Relaxed surfaces of TlTh2In11B14O42 (R-3)

Miller indices refer to the conventional cell with roughly a = 4.9 Å, c = 115.6 Å. A slab's termination, or an adsorbate's site, needn't be the most stable one. Unless it was free, the lattice is the bulk crystal's, which may come from another functional.

A (0001) slab (14 B, 11 In, 42 O, 2 Th and 1 Tl atoms), relaxed in r2SCAN with the first 55 atoms held:
70
Lattice="4.881 0 0 -2.4405 4.2271 0 0 0 51.9774" pbc="T T F"
B 0 0 13.009
O 0.619 1.227 12.967
O -1.687 3.078 12.967
O 1.068 4.149 12.967
In 0 2.818 14.288
O 1.743 0.22 15.556
B 2.441 1.409 15.557
O 3.819 1.4 15.556
O 1.759 2.607 15.556
In 0 0 16.84
O 0.69 1.624 18.119
O -1.379 2.817 18.119
B 0 2.818 18.12
O 0.689 4.013 18.119
In 2.441 1.409 19.399
B 0 0 20.68
O 1.379 0 20.68
O -0.69 1.195 20.68
O 1.751 3.033 20.68
In 0 2.818 21.96
O 3.13 0.214 23.24
O 1.061 1.409 23.24
B 2.441 1.409 23.24
O 3.13 2.604 23.24
In 0 0 24.52
O -0.69 1.623 25.8
B 0 2.818 25.8
O 1.379 2.818 25.8
O -0.69 4.013 25.8
In 2.441 1.409 27.08
B 0 0 28.36
O 3.502 0 28.36
O 0.69 1.195 28.36
O -1.751 3.033 28.36
In 0 2.818 29.64
O 1.751 0.214 30.921
B 2.441 1.409 30.921
O 3.82 1.409 30.921
O 1.751 2.604 30.921
In 0 0 32.201
O 0.69 1.623 33.481
O -1.379 2.818 33.481
B 0 2.818 33.481
O 0.69 4.013 33.481
In 2.441 1.409 34.761
B 0 0 36.041
O 1.379 0.001 36.041
O 4.191 1.194 36.041
O 1.752 3.032 36.041
In 0 2.818 37.32
O 3.122 0.211 38.604
O 1.062 1.418 38.604
B 2.441 1.409 38.604
O 3.138 2.598 38.604
In 0 0 39.872
Tl 0 0 8.031
B 0 2.818 10.015
O -0.602 1.589 10.065
O 1.365 2.911 10.065
O -0.763 3.954 10.065
Th 2.441 1.409 11.354
B 0 2.818 41.128
O -0.66 1.61 41.155
O 1.377 2.85 41.155
O -0.716 3.994 41.155
Th 2.441 1.409 42.87
B 0 0 44.045
O 0.505 1.26 43.964
O -1.602 3.159 43.964
O 1.097 4.035 43.964
